Relaxed surfaces of Ni16BGe14As (Pm)

Miller indices refer to the conventional cell with roughly a = 10.6 Å, b = 6.8 Å, c = 5.8 Å, beta = 90.1°. A slab's termination, or an adsorbate's site, needn't be the most stable one. Unless it was free, the lattice is the bulk crystal's, which may come from another functional.

A (001) slab (2 As, 2 B, 28 Ge and 32 Ni atoms), relaxed in r2SCAN with the first 24 atoms held:
64
Lattice="6.7661 0 0 0 10.6079 0 0 0 24.6916" pbc="T T F"
Ni 1.725 5.356 10.539
Ni 5.041 5.356 10.539
Ni 1.427 10.538 10.671
Ni 5.34 10.538 10.671
Ni 1.733 2.686 11.226
Ni 5.034 2.686 11.226
Ni 1.577 8.065 11.21
Ni 5.189 8.065 11.21
B 0 9.438 11.733
Ge 0 4.316 11.835
Ge 3.383 9.621 11.787
As 3.383 4.315 11.879
Ge 1.652 0.98 12.813
Ge 5.114 0.98 12.813
Ge 1.654 6.398 12.821
Ge 5.112 6.398 12.821
Ni 0 8.135 13.274
Ni 3.383 2.621 13.442
Ni 0 2.645 13.455
Ni 3.383 7.983 13.461
Ni 0 0.025 14.144
Ni 0 5.287 14.117
Ni 3.383 5.341 14.108
Ni 3.383 10.603 14.095
Ge 1.681 6.828 6.936
Ge 5.062 0.818 7.01
Ge 1.652 1.526 6.964
Ge 5.033 6.18 6.973
Ni 3.637 2.5 7.841
Ni 6.473 2.543 7.791
Ni 6.475 7.847 7.76
Ni 3.612 7.892 7.77
Ni 3.032 0.019 8.114
Ni 0.254 0.063 8.244
Ni 0.311 5.343 8.167
Ni 3.072 5.403 8.252
Ge 5.053 4.113 8.592
Ge 5.049 9.377 8.704
Ge 1.702 3.572 8.84
Ge 1.645 8.89 8.824
Ge 6.759 1.692 9.94
Ge 6.765 6.88 9.883
Ge 3.384 7.028 9.944
Ge 3.376 1.419 9.955
Ge 1.651 9.014 14.661
Ge 5.114 9.01 14.654
Ge 1.714 3.681 14.763
Ge 5.051 3.685 14.756
Ge 3.375 7.085 15.818
Ge 3.375 1.412 15.866
Ge 6.762 1.797 15.862
Ge 6.76 6.412 16.257
Ni 1.991 5.267 16.43
Ni 4.761 5.269 16.424
Ni 1.425 10.607 16.427
Ni 5.322 10.606 16.411
Ni 5.328 8.141 16.847
Ni 4.868 2.759 16.946
Ni 1.42 8.144 16.853
B 6.756 9.425 16.895
Ni 1.891 2.757 16.952
Ge 3.374 9.558 17.335
Ge 6.762 4.142 17.689
As 3.38 4.242 17.992

A (101) slab (3 As, 3 B, 42 Ge and 48 Ni atoms), relaxed in r2SCAN with the first 36 atoms held:
96
Lattice="6.7661 0 0 0 12.0767 0 0 0 28.7207" pbc="T T F"
Ni 0 10.833 11.411
Ni 3.383 10.61 11.502
Ni 1.733 4.264 12.104
Ni 5.034 4.264 12.104
Ge 1.652 2.005 12.672
Ge 5.114 2.005 12.672
Ni 1.725 6.934 12.79
Ni 5.041 6.934 12.79
Ge 0 8.66 12.953
Ge 3.383 8.69 13.055
Ge 1.662 10.913 13.119
Ge 5.104 10.913 13.119
Ni 3.383 0.524 13.321
Ni 0 0.526 13.378
Ge 0 5.398 13.424
As 3.383 5.376 13.462
Ni 3.383 3.138 14.015
Ni 0 3.153 14.038
Ni 1.577 8.984 14.684
Ni 5.189 8.984 14.684
Ge 1.654 6.747 15.292
Ge 5.112 6.747 15.292
Ni 1.427 11.411 15.404
Ni 5.34 11.411 15.404
Ge 3.383 1.074 15.542
Ge 0 1.244 15.596
Ge 1.709 3.423 15.686
Ge 5.058 3.423 15.686
B 0 9.935 15.804
Ni 0 5.149 15.891
Ni 3.383 5.201 15.91
Ge 3.383 10.069 15.94
Ni 0 8.05 16.526
Ni 3.383 7.827 16.616
Ni 1.733 1.481 17.219
Ni 5.034 1.481 17.219
As 3.383 8.431 6.602
Ge 1.696 5.066 7.602
Ge 5.07 5.066 7.602
Ge 0 11.324 7.584
Ni 1.982 9.907 7.784
Ni 4.784 9.907 7.784
Ge 1.619 1.706 7.937
Ge 5.147 1.706 7.937
Ni 3.383 3.397 8.126
Ge 0 8.396 8.055
Ge 3.383 11.744 8.107
Ni 0 3.498 8.233
Ni 2.075 7.424 8.197
Ni 4.691 7.424 8.197
Ni 0 6.103 8.969
Ni 3.383 5.706 9.132
Ni 1.388 11.866 9.547
Ni 5.378 11.866 9.547
Ge 1.696 9.584 10.087
Ge 5.07 9.584 10.087
Ni 1.402 2.177 10.3
Ni 5.364 2.177 10.3
Ge 3.383 3.731 10.397
Ge 0 4.122 10.452
Ge 1.697 6.293 10.576
Ge 5.07 6.293 10.576
Ge 3.383 0.774 10.734
Ni 0 8.062 10.736
B 0 0.705 10.789
Ni 3.383 8.042 10.796
Ge 1.694 11.31 17.836
Ge 5.072 11.31 17.836
Ni 1.708 4.131 17.935
Ni 5.058 4.131 17.935
Ge 0 5.869 18.094
Ge 3.383 5.879 18.149
Ge 1.677 8.152 18.218
Ge 5.089 8.152 18.218
Ni 0 9.859 18.418
Ni 3.383 9.824 18.54
Ge 0 2.596 18.553
As 3.383 2.56 18.565
Ni 0 0.361 19.097
Ni 3.383 0.34 19.199
Ni 1.67 6.207 19.746
Ni 5.096 6.207 19.746
Ni 1.309 8.614 20.426
Ni 5.457 8.614 20.426
B 0 7.114 20.536
Ge 1.663 3.946 20.552
Ge 5.103 3.946 20.552
Ge 0 10.589 20.746
Ge 1.65 0.624 20.907
Ge 5.116 0.624 20.907
Ni 0 2.349 20.892
Ni 3.383 2.345 20.855
Ge 3.383 10.235 20.892
Ge 3.383 7.53 21.009
Ni 3.383 5.236 21.314
Ni 0 5.346 21.32

A (201) slab (3 As, 3 B, 42 Ge and 48 Ni atoms), relaxed in r2SCAN with the first 39 atoms held:
96
Lattice="6.7661 0 0 0 15.7153 0 0 0 24.997" pbc="T T F"
Ge 0 12.935 10.04
Ge 0 5.064 10.126
Ge 3.383 12.931 10.146
Ge 1.709 7.094 10.92
Ge 5.058 7.094 10.92
Ge 1.662 15.012 10.93
Ge 5.104 15.012 10.93
Ge 1.652 2.438 11.539
Ge 5.114 2.438 11.539
Ge 1.654 10.366 11.63
Ge 5.112 10.366 11.63
Ni 0 0.81 11.725
Ni 3.383 0.827 11.67
Ni 1.733 4.759 11.738
Ni 5.034 4.759 11.738
Ni 0 8.66 11.676
Ni 3.383 8.702 11.71
Ni 1.577 12.679 11.783
Ni 5.189 12.679 11.783
Ni 0 3.079 13.204
Ni 3.383 3.073 13.178
Ni 3.383 10.956 13.233
Ni 0 11.197 13.22
B 0 13.214 13.151
Ni 1.725 7.061 13.255
Ni 5.041 7.061 13.255
Ge 3.383 13.296 13.323
Ni 1.427 14.739 13.253
Ni 5.34 14.739 13.253
Ge 0 5.402 13.354
As 3.383 5.369 13.383
Ge 3.383 0.624 13.949
Ge 0 8.639 13.97
Ge 0 0.768 14.057
Ge 3.383 8.635 14.077
Ge 1.709 2.798 14.851
Ge 5.058 2.798 14.851
Ge 1.662 10.716 14.861
Ge 5.104 10.716 14.861
Ge 1.553 3.391 7.019
Ge 5.213 3.391 7.019
Ge 1.795 11.292 7.025
Ge 4.971 11.292 7.025
Ge 1.704 6.715 7.536
Ge 5.062 6.715 7.536
Ge 1.629 14.617 7.621
Ge 5.138 14.617 7.621
Ni 3.383 5.012 7.717
Ni 0 5.07 7.821
Ni 0 12.857 7.774
Ni 3.383 12.973 7.845
Ni 1.767 9.043 7.935
Ni 4.999 9.043 7.935
Ni 1.393 1.228 8.055
Ni 5.373 1.228 8.055
Ge 3.383 1.865 9.235
Ni 0 7.348 9.228
Ni 3.383 7.333 9.25
Ge 0 9.676 9.342
Ni 3.383 15.246 9.263
Ni 0 15.351 9.332
B 0 1.732 9.388
Ni 1.428 3.345 9.387
Ni 5.339 3.345 9.387
As 3.383 9.657 9.433
Ni 1.716 11.351 9.393
Ni 5.05 11.351 9.393
Ge 3.383 4.908 9.975
Ni 0 12.343 15.424
Ni 3.383 4.401 15.522
Ge 1.692 13.894 15.525
Ge 5.074 13.894 15.525
Ni 0 4.383 15.638
Ni 3.383 12.228 15.56
Ni 1.737 0.496 15.675
Ni 5.029 0.496 15.675
Ge 1.646 6.075 15.666
Ge 5.12 6.075 15.666
Ni 1.683 8.432 15.712
Ni 5.083 8.432 15.712
B 0 9.05 16.74
Ni 0 7.098 16.932
Ni 3.383 6.855 17.006
Ni 3.383 14.352 17.032
Ni 0 14.583 16.984
Ni 2.015 2.761 17.128
Ni 4.751 2.761 17.128
Ni 1.308 10.53 17.125
Ni 5.458 10.53 17.125
Ge 0 1.222 17.338
Ge 3.383 9.261 17.345
As 3.383 0.878 17.457
Ge 3.383 4.632 17.885
Ge 3.383 11.943 17.905
Ge 0 12.388 17.853
Ge 0 3.777 17.987

A (10-1) slab (3 As, 3 B, 42 Ge and 48 Ni atoms), relaxed in r2SCAN with the first 48 atoms held:
96
Lattice="6.7661 0 0 0 12.1251 0 0 0 29.9638" pbc="T T F"
Ni 3.383 2.242 11.47
Ni 0 2.292 11.499
Ni 0 11.808 11.936
Ge 0 4.549 12.084
Ge 3.383 4.411 12.199
Ni 3.383 11.764 12.172
Ge 1.654 10.068 12.372
Ge 5.112 10.068 12.372
Ge 0 7.767 12.507
As 3.383 7.787 12.546
Ge 1.662 1.166 12.786
Ge 5.104 1.166 12.786
Ni 1.733 6.045 12.756
Ni 5.034 6.045 12.756
Ni 1.427 3.361 13.593
Ni 5.34 3.361 13.593
Ni 0 9.715 14.042
Ni 3.383 9.758 14.009
Ge 0 11.941 14.597
Ge 3.383 12.044 14.627
Ni 0 7.079 14.731
Ni 3.383 7.052 14.731
Ge 3.383 3.093 15.012
Ge 1.652 5.311 14.967
Ge 5.114 5.311 14.967
B 0 2.907 15.052
Ni 1.577 1.451 15.253
Ni 5.189 1.451 15.253
Ge 1.709 8.615 15.389
Ge 5.058 8.615 15.389
Ni 1.725 10.877 15.966
Ni 5.041 10.877 15.966
Ni 0 5.112 16.593
Ni 3.383 5.063 16.564
Ni 0 2.503 17.03
Ge 0 7.369 17.178
Ni 3.383 2.46 17.266
Ge 3.383 7.232 17.293
Ge 1.654 0.763 17.466
Ge 5.112 0.763 17.466
Ge 0 10.588 17.601
As 3.383 10.608 17.64
Ni 1.733 8.865 17.85
Ni 5.034 8.865 17.85
Ge 1.662 3.986 17.88
Ge 5.104 3.986 17.88
Ni 1.427 6.182 18.687
Ni 5.34 6.182 18.687
Ge 3.383 1.282 7.427
Ge 0 2.288 7.357
Ge 0 4.921 7.351
As 3.383 5.138 7.484
Ni 2.063 3.253 7.753
Ni 4.703 3.253 7.753
Ni 1.305 0.697 8.634
Ni 5.462 0.697 8.634
Ni 0 6.733 9
Ni 3.383 6.871 9.061
Ge 0 8.989 9.37
Ge 3.383 9.238 9.407
Ni 0 4.207 9.655
Ni 3.383 4.256 9.717
Ge 3.383 0.008 9.783
Ge 1.696 2.56 9.932
Ge 5.07 2.56 9.932
B 0 12.043 9.917
Ni 1.472 10.676 10.124
Ni 5.294 10.676 10.124
Ge 1.69 5.822 10.278
Ge 5.076 5.822 10.278
Ni 1.76 8.094 10.864
Ni 5.006 8.094 10.864
Ni 0 0.332 19.128
Ni 3.383 0.391 19.102
Ge 0 2.525 19.675
Ge 3.383 2.713 19.715
Ni 0 9.945 19.817
Ni 3.383 9.919 19.82
B 0 5.654 20.127
Ge 3.383 5.783 20.05
Ge 1.669 8.275 20.119
Ge 5.097 8.275 20.119
Ni 1.485 4.226 20.292
Ni 5.281 4.226 20.292
Ge 1.708 11.402 20.629
Ge 5.059 11.402 20.629
Ni 1.775 1.555 20.885
Ni 4.991 1.555 20.885
Ni 0 7.272 21.31
Ni 3.383 7.667 21.542
Ni 3.383 4.083 21.938
Ni 0 5.017 22.108
Ge 1.331 3.092 22.564
Ge 5.435 3.092 22.564
Ge 2.019 6.007 22.571
Ge 4.747 6.007 22.571

A (210) slab (3 As, 3 B, 42 Ge and 48 Ni atoms), relaxed in r2SCAN with the first 38 atoms held:
96
Lattice="5.8227 0 0 -0.0503 17.1944 0 0 0 26.0581" pbc="T T F"
As 2.432 1.227 10.686
Ge 0.459 5.499 10.72
Ge 2.315 9.823 10.688
Ge 0.365 14.13 10.677
Ge 5.32 2.948 11.205
Ge 3.35 7.249 11.164
Ge 5.257 11.551 11.271
Ge 3.334 15.778 11.256
Ni 4.666 0.601 11.485
Ni 4.001 4.925 11.453
Ni 4.628 9.223 11.452
Ni 3.795 13.406 11.6
Ni 1.098 1.886 12.533
Ni 1.731 14.685 12.526
Ni 1.771 6.256 12.562
Ni 1.204 10.793 12.621
B 2.26 12.598 12.632
Ge 0.493 8.27 12.668
Ge 2.388 3.889 12.774
Ge 0.441 16.746 12.823
Ge 5.32 5.637 13.313
Ge 3.35 9.975 13.301
Ge 5.257 14.168 13.323
Ge 3.384 1.305 13.389
Ni 4.674 3.296 13.53
Ni 3.987 7.602 13.521
Ni 4.677 11.868 13.563
Ni 3.981 16.163 13.567
Ni 1.204 13.039 14.381
Ni 1.771 8.854 14.599
Ni 1.098 4.601 14.662
Ni 1.781 0.333 14.754
Ge 0.416 2.26 14.851
As 2.432 6.552 14.86
Ge 0.459 10.824 14.894
Ge 2.315 15.148 14.862
Ge 3.35 12.574 15.338
Ge 5.32 8.273 15.379
Ge 3.779 1.894 7.096
Ge 5.081 6.259 7.101
Ge 4.87 14.679 7.126
Ge 3.505 10.346 7.167
Ni 4.799 3.979 7.497
Ni 4.645 12.395 7.516
Ni 3.893 16.791 7.469
Ni 3.645 8.005 7.606
Ge 0.809 2.968 8.286
Ge 2.07 15.733 8.304
Ni 1.962 0.943 8.436
Ge 0.685 11.395 8.362
Ni 0.849 13.752 8.434
Ni 1.091 5.561 8.484
Ni 1.792 9.349 8.465
B 2.102 7.325 8.577
Ge 5.44 0.44 8.974
Ge 3.285 4.781 8.987
Ge 5.275 8.945 9.01
Ge 3.197 13.282 9.064
Ni 3.977 2.367 9.462
Ni 4.706 6.601 9.463
Ni 3.949 10.914 9.495
Ni 4.633 15.274 9.462
Ni 1.124 7.757 10.287
Ni 1.799 3.575 10.428
Ni 1.042 16.497 10.481
Ni 1.735 12.215 10.612
Ge 3.37 3.937 15.391
Ge 5.325 16.848 15.516
Ni 4.659 5.931 15.639
Ni 3.993 10.238 15.612
Ni 4.609 14.549 15.587
Ni 3.95 1.577 15.693
Ni 1.84 2.704 16.562
Ni 1.094 7.133 16.593
Ni 1.722 11.579 16.661
B 2.52 0.711 16.802
Ni 1.413 16.16 16.805
Ge 0.313 13.456 16.911
Ge 0.377 4.768 17.084
Ge 2.522 9.095 17.07
Ni 3.872 4.266 17.636
Ni 4.886 8.609 17.646
Ni 3.805 12.929 17.622
Ni 4.579 0.113 17.673
Ge 5.202 2.349 17.743
Ge 5.087 10.984 17.712
Ge 3.525 15.272 17.659
Ge 3.705 6.633 17.875
Ni 1.232 1.012 18.269
Ni 1.717 14.185 18.521
Ni 1.859 5.559 18.614
Ni 1.083 9.968 18.604
Ge 2.084 3.223 18.891
Ge 0.276 16.018 18.878
Ge 0.849 7.664 18.955
As 2.184 11.982 19.004

A (011) slab (3 As, 3 B, 42 Ge and 48 Ni atoms), relaxed in r2SCAN with the first 35 atoms held:
96
Lattice="8.9266 0 0 -0.0328 10.6079 0 0 0 26.8763" pbc="T T F"
Ge 2.832 0.962 11.051
Ge 2.811 6.38 11.059
Ge 4.786 9.608 11.403
As 4.743 4.302 11.473
Ni 6.87 5.349 11.539
Ni 6.994 10.532 11.834
Ni 6.425 2.678 12.054
Ge 8.623 6.945 12.142
Ni 6.537 8.058 12.144
Ge 8.594 1.695 12.194
Ge 1.564 9.005 12.513
Ge 1.59 3.653 12.572
Ni 3.729 2.605 12.658
Ni 3.7 7.967 12.672
Ni 3.286 5.324 13.162
Ni 3.278 10.586 13.152
Ge 5.457 0.97 13.31
Ge 5.432 6.388 13.315
Ge 7.336 4.311 13.646
B 7.387 9.434 13.569
Ni 0.231 10.539 13.695
Ni 0.559 5.357 13.79
Ni 0.001 8.065 14.201
Ni 0.125 2.686 14.315
Ge 2.21 1.527 14.426
Ge 2.211 7.028 14.405
Ni 6.386 8.127 14.737
Ge 4.129 3.661 14.756
Ge 4.172 9.013 14.758
Ni 6.284 2.637 14.874
Ni 5.843 0.016 15.396
Ni 5.845 5.277 15.376
Ge 7.961 0.977 15.465
Ge 7.94 6.395 15.473
Ge 0.988 9.624 15.817
As 8.674 4.394 6.965
Ge -0.027 9.523 7.236
Ni 1.817 5.404 7.415
Ni 1.243 2.785 7.729
Ge 3.603 6.945 7.673
Ge 3.429 1.839 7.781
Ni 1.971 10.589 7.865
Ge 5.272 8.888 8.037
Ge 5.335 3.54 8.071
Ni 1.602 8.098 8.064
Ni 7.552 2.737 8.256
Ni 7.51 7.992 8.321
Ni 7.026 10.484 8.581
Ni 7.063 5.239 8.656
Ge 0.162 1.07 8.769
Ge 0.219 6.368 8.806
Ge 2.272 4.194 9.267
Ni 4.37 5.312 9.314
Ni 4.139 10.585 9.267
B 2.306 9.463 9.401
Ni 3.75 8.07 9.849
Ge 6.066 1.512 9.885
Ge 5.999 6.977 9.885
Ni 3.978 2.659 10.013
Ge 7.945 3.7 10.322
Ge 7.928 9.041 10.33
Ni 1.186 8.059 10.433
Ni 1.14 2.592 10.516
Ni 0.729 5.281 10.948
Ni 0.708 10.602 10.866
As 0.951 4.357 15.897
Ni 3.084 5.338 15.992
Ni 3.127 0.045 16.083
Ni 2.668 2.727 16.448
Ni 2.701 8.034 16.441
Ge 4.799 1.63 16.63
Ge 4.789 6.949 16.593
Ni 8.81 2.652 16.943
Ni 8.788 7.988 16.94
Ge 6.666 9.044 17.005
Ge 6.686 3.721 17.086
Ni 8.43 5.327 17.643
Ge 1.553 1.111 17.671
Ge 1.556 6.51 17.733
Ni 8.407 10.576 17.662
Ge 3.68 4.307 18.145
Ni 5.574 0.019 18.284
Ni 5.735 5.494 18.261
Ni 5.139 8.072 18.608
Ni 5.24 2.621 18.661
Ge 7.436 1.718 18.869
Ge 7.404 7.128 18.869
B 3.872 9.595 18.851
Ni 2.673 8.067 19.11
Ni 2.53 2.617 19.154
Ge 0.343 3.539 19.191
Ge 0.399 8.823 19.159
Ni 2.118 10.408 19.373
Ni 1.989 5.211 19.497
Ge 4.033 0.998 19.801
Ge 4.039 6.348 19.81

A (20-1) slab (3 As, 3 B, 42 Ge and 48 Ni atoms), relaxed in r2SCAN with the first 39 atoms held:
96
Lattice="6.7661 0 0 0 15.7897 0 0 0 24.9567" pbc="T T F"
Ge 1.652 3.166 10.143
Ge 5.114 3.166 10.143
Ge 1.654 11.145 10.065
Ge 5.112 11.145 10.065
Ge 3.383 1.082 10.902
Ge 0 9.011 10.935
B 0 0.918 11
As 3.383 9.043 10.965
Ge 0 5.828 11.572
Ge 0 13.636 11.566
Ge 3.383 13.742 11.561
Ni 3.383 3.447 11.736
Ni 0 3.503 11.747
Ge 3.383 5.735 11.725
Ni 1.733 7.461 11.726
Ni 5.034 7.461 11.726
Ni 3.383 11.38 11.714
Ni 1.577 15.395 11.659
Ni 5.189 15.395 11.659
Ni 0 11.349 11.759
Ni 0 1.174 13.002
Ni 3.383 1.21 13.24
Ni 1.725 13.071 13.205
Ni 5.041 13.071 13.205
Ge 1.662 2.853 13.328
Ge 5.104 2.853 13.328
Ni 0 9.077 13.262
Ni 3.383 9.052 13.27
Ni 1.427 5.191 13.383
Ni 5.34 5.191 13.383
Ge 1.709 10.743 13.389
Ge 5.058 10.743 13.389
Ge 1.654 15.458 13.977
Ge 5.112 15.458 13.977
Ge 1.652 7.479 14.055
Ge 5.114 7.479 14.055
Ge 3.383 5.395 14.814
Ge 0 13.324 14.846
As 3.383 13.356 14.877
Ge 3.383 12.376 6.999
Ge 0 4.59 7.08
As 3.383 4.837 7.102
Ge 0 1.644 7.547
B 0 12.784 7.472
Ge 3.383 9.723 7.566
Ge 0 9.283 7.687
Ge 3.383 1.22 7.825
Ni 1.317 11.26 7.77
Ni 5.449 11.26 7.77
Ni 3.383 14.711 7.83
Ni 1.948 3.132 7.871
Ni 4.818 3.132 7.871
Ni 3.383 7.096 7.941
Ni 0 14.781 7.872
Ni 0 6.976 7.97
Ni 1.801 8.8 9.254
Ni 4.965 8.8 9.254
Ni 1.339 0.921 9.449
Ni 5.428 0.921 9.449
Ni 0 4.762 9.421
Ge 1.711 6.448 9.426
Ge 5.055 6.448 9.426
Ni 0 12.711 9.397
Ni 3.383 12.664 9.375
Ge 1.711 14.383 9.373
Ge 5.056 14.383 9.373
Ni 3.383 4.75 9.45
B 0 5.356 14.917
Ge 3.383 2.278 15.531
Ni 1.525 3.91 15.499
Ni 5.241 3.91 15.499
Ge 0 2.117 15.555
Ge 0 10.063 15.597
Ge 3.383 10.063 15.586
Ni 1.696 11.769 15.576
Ni 5.07 11.769 15.576
Ni 3.383 15.658 15.647
Ni 0 7.716 15.692
Ni 3.383 7.741 15.691
Ni 0 15.61 15.701
Ni 0 5.427 16.884
Ni 1.745 1.524 16.983
Ni 5.021 1.524 16.983
Ni 1.696 9.41 17.042
Ni 5.07 9.41 17.042
Ni 3.383 5.385 17.11
Ni 0 13.317 17.139
Ni 3.383 13.295 17.132
Ge 1.695 7.057 17.331
Ge 5.071 7.057 17.331
Ge 1.708 14.992 17.385
Ge 5.058 14.992 17.385
Ge 1.608 3.772 17.848
Ge 5.158 3.772 17.848
Ge 1.633 11.661 17.937
Ge 5.133 11.661 17.937
